Relaxed structures: NaCaLuH6

Biaxial strain was applied to NaCaLuH6 in the (0001) plane. Positive strain is tensile. The atoms and the rest of the lattice relaxed, so that the only stress is the imposed one.

NaCaLuH6 (P-6), relaxed in r2SCAN+SOC:
{"group": "P-6", "cell": {"a": 5.746, "c": 3.379}, "sites": [["Ca", "1c", "1/3", "2/3", 0], ["H", "3j", 0.4283, 0.1036, 0], ["H", "3k", 0.0588, 0.6893, 0.5], ["Lu", "1f", "2/3", "1/3", 0.5], ["Na", "1a", 0, 0, 0]]}

NaCaLuH6 (P-6), -0.5% biaxial strain in the (0001) plane, relaxed in r2SCAN:
{"group": "P-6", "cell": {"a": 5.72, "c": 3.388}, "sites": [["Ca", "1c", "1/3", "2/3", 0], ["H", "3j", 0.4281, 0.1034, 0], ["H", "3k", 0.0597, 0.6909, 0.5], ["Lu", "1f", "2/3", "1/3", 0.5], ["Na", "1a", 0, 0, 0]]}

NaCaLuH6 (P-6), -0.5% biaxial strain in the (0001) plane, relaxed in PBEsol:
{"group": "P-6", "cell": {"a": 5.671, "c": 3.369}, "sites": [["Ca", "1c", "1/3", "2/3", 0], ["H", "3j", 0.43, 0.1044, 0], ["H", "3k", 0.061, 0.6908, 0.5], ["Lu", "1f", "2/3", "1/3", 0.5], ["Na", "1a", 0, 0, 0]]}

NaCaLuH6 (P-6), -0.5% biaxial strain in the (0001) plane, relaxed in r2SCAN+SOC:
{"group": "P-6", "cell": {"a": 5.718, "c": 3.385}, "sites": [["Ca", "1c", "1/3", "2/3", 0], ["H", "3j", 0.4283, 0.1036, 0], ["H", "3k", 0.0593, 0.6906, 0.5], ["Lu", "1f", "2/3", "1/3", 0.5], ["Na", "1a", 0, 0, 0]]}

NaCaLuH6 (P-6), -1% biaxial strain in the (0001) plane, relaxed in r2SCAN:
{"group": "P-6", "cell": {"a": 5.691, "c": 3.393}, "sites": [["Ca", "1c", "1/3", "2/3", 0], ["H", "3j", 0.4281, 0.1035, 0], ["H", "3k", 0.0603, 0.6923, 0.5], ["Lu", "1f", "2/3", "1/3", 0.5], ["Na", "1a", 0, 0, 0]]}

NaCaLuH6 (P-6), -1% biaxial strain in the (0001) plane, relaxed in PBEsol:
{"group": "P-6", "cell": {"a": 5.642, "c": 3.376}, "sites": [["Ca", "1c", "1/3", "2/3", 0], ["H", "3j", 0.4301, 0.1046, 0], ["H", "3k", 0.0618, 0.6924, 0.5], ["Lu", "1f", "2/3", "1/3", 0.5], ["Na", "1a", 0, 0, 0]]}

NaCaLuH6 (P-6), -1% biaxial strain in the (0001) plane, relaxed in r2SCAN+SOC:
{"group": "P-6", "cell": {"a": 5.689, "c": 3.39}, "sites": [["Ca", "1c", "1/3", "2/3", 0], ["H", "3j", 0.4283, 0.1037, 0], ["H", "3k", 0.06, 0.6921, 0.5], ["Lu", "1f", "2/3", "1/3", 0.5], ["Na", "1a", 0, 0, 0]]}

NaCaLuH6 (P-6), -1.5% biaxial strain in the (0001) plane, relaxed in r2SCAN:
{"group": "P-6", "cell": {"a": 5.662, "c": 3.399}, "sites": [["Ca", "1c", "1/3", "2/3", 0], ["H", "3j", 0.4282, 0.1036, 0], ["H", "3k", 0.061, 0.6938, 0.5], ["Lu", "1f", "2/3", "1/3", 0.5], ["Na", "1a", 0, 0, 0]]}

NaCaLuH6 (P-6), -1.5% biaxial strain in the (0001) plane, relaxed in PBEsol:
{"group": "P-6", "cell": {"a": 5.614, "c": 3.382}, "sites": [["Ca", "1c", "1/3", "2/3", 0], ["H", "3j", 0.4303, 0.1049, 0], ["H", "3k", 0.0626, 0.6939, 0.5], ["Lu", "1f", "2/3", "1/3", 0.5], ["Na", "1a", 0, 0, 0]]}

NaCaLuH6 (P-6), -1.5% biaxial strain in the (0001) plane, relaxed in r2SCAN+SOC:
{"group": "P-6", "cell": {"a": 5.66, "c": 3.396}, "sites": [["Ca", "1c", "1/3", "2/3", 0], ["H", "3j", 0.4284, 0.1039, 0], ["H", "3k", 0.0607, 0.6935, 0.5], ["Lu", "1f", "2/3", "1/3", 0.5], ["Na", "1a", 0, 0, 0]]}

NaCaLuH6 (P-6), -1.5% biaxial strain in the (0001) plane, other dimensions held, relaxed in r2SCAN:
{"group": "P-6", "cell": {"a": 5.662, "c": 3.382}, "sites": [["Ca", "1c", "1/3", "2/3", 0], ["H", "3j", 0.4279, 0.1032, 0], ["H", "3k", 0.0609, 0.6941, 0.5], ["Lu", "1f", "2/3", "1/3", 0.5], ["Na", "1a", 0, 0, 0]]}

NaCaLuH6 (P-6), -1.5% biaxial strain in the (0001) plane, other dimensions held, relaxed in PBEsol:
{"group": "P-6", "cell": {"a": 5.614, "c": 3.363}, "sites": [["Ca", "1c", "1/3", "2/3", 0], ["H", "3j", 0.4298, 0.1044, 0], ["H", "3k", 0.0624, 0.6943, 0.5], ["Lu", "1f", "2/3", "1/3", 0.5], ["Na", "1a", 0, 0, 0]]}

NaCaLuH6 (P-6), -1.5% biaxial strain in the (0001) plane, other dimensions held, relaxed in r2SCAN+SOC:
{"group": "P-6", "cell": {"a": 5.66, "c": 3.379}, "sites": [["Ca", "1c", "1/3", "2/3", 0], ["H", "3j", 0.4281, 0.1035, 0], ["H", "3k", 0.0605, 0.6938, 0.5], ["Lu", "1f", "2/3", "1/3", 0.5], ["Na", "1a", 0, 0, 0]]}
